Relaxed crystal structures

HgGa2Se2 (P-3m1), relaxed in r2SCAN+rVV10:
{"group": "P-3m1", "cell": {"a": 3.727, "c": 10.732}, "sites": [["Hg", "1a", 0, 0, 0], ["Ga", "2c", 0, 0, 0.2387], ["Se", "2d", "1/3", "2/3", 0.3486]]}

KGa2AsSe2 (P-4m2), relaxed in r2SCAN+rVV10:
{"group": "P-4m2", "cell": {"a": 3.921, "c": 9.705}, "sites": [["K", "1d", 0, 0, 0.5], ["As", "1a", 0, 0, 0], ["Ga", "2g", 0, 0.5, 0.1465], ["Se", "2f", 0.5, 0.5, 0.2972]]}

HgInGaSe2 (Pmn21), relaxed in r2SCAN+rVV10:
{"group": "Pmn2_1", "cell": {"a": 3.835, "b": 11.02, "c": 6.683}, "sites": [["Hg", "2a", 0, 0.4966, 0.668], ["Ga", "2a", 0, 0.1303, 0.0068], ["In", "2a", 0, 0.8931, 0.0017], ["Se", "2a", 0, 0.2329, 0.3295], ["Se", "2a", 0, 0.7701, 0.3435]]}

CsGa2SbSe2 (P-4m2), relaxed in r2SCAN+rVV10:
{"group": "P-4m2", "cell": {"a": 4.119, "c": 10.384}, "sites": [["Cs", "1d", 0, 0, 0.5], ["Sb", "1a", 0, 0, 0], ["Ga", "2g", 0, 0.5, 0.1512], ["Se", "2f", 0.5, 0.5, 0.2864]]}

HgInGaSe2 (P3m1), relaxed in r2SCAN+rVV10:
{"group": "P3m1", "cell": {"a": 3.842, "c": 11.093}, "sites": [["Hg", "1a", 0, 0, 0], ["Ga", "1a", 0, 0, 0.3748], ["In", "1a", 0, 0, 0.6103], ["Se", "1b", "1/3", "2/3", 0.2731], ["Se", "1b", "1/3", "2/3", 0.7343]]}

LiGaTe2 (I-42d), relaxed in PBE0:
{"group": "I-42d", "cell": {"a": 6.359, "c": 11.834}, "sites": [["Li", "4a", 0, 0, 0], ["Ga", "4b", 0, 0, 0.5], ["Te", "8d", 0.267, 0.25, 0.125]]}
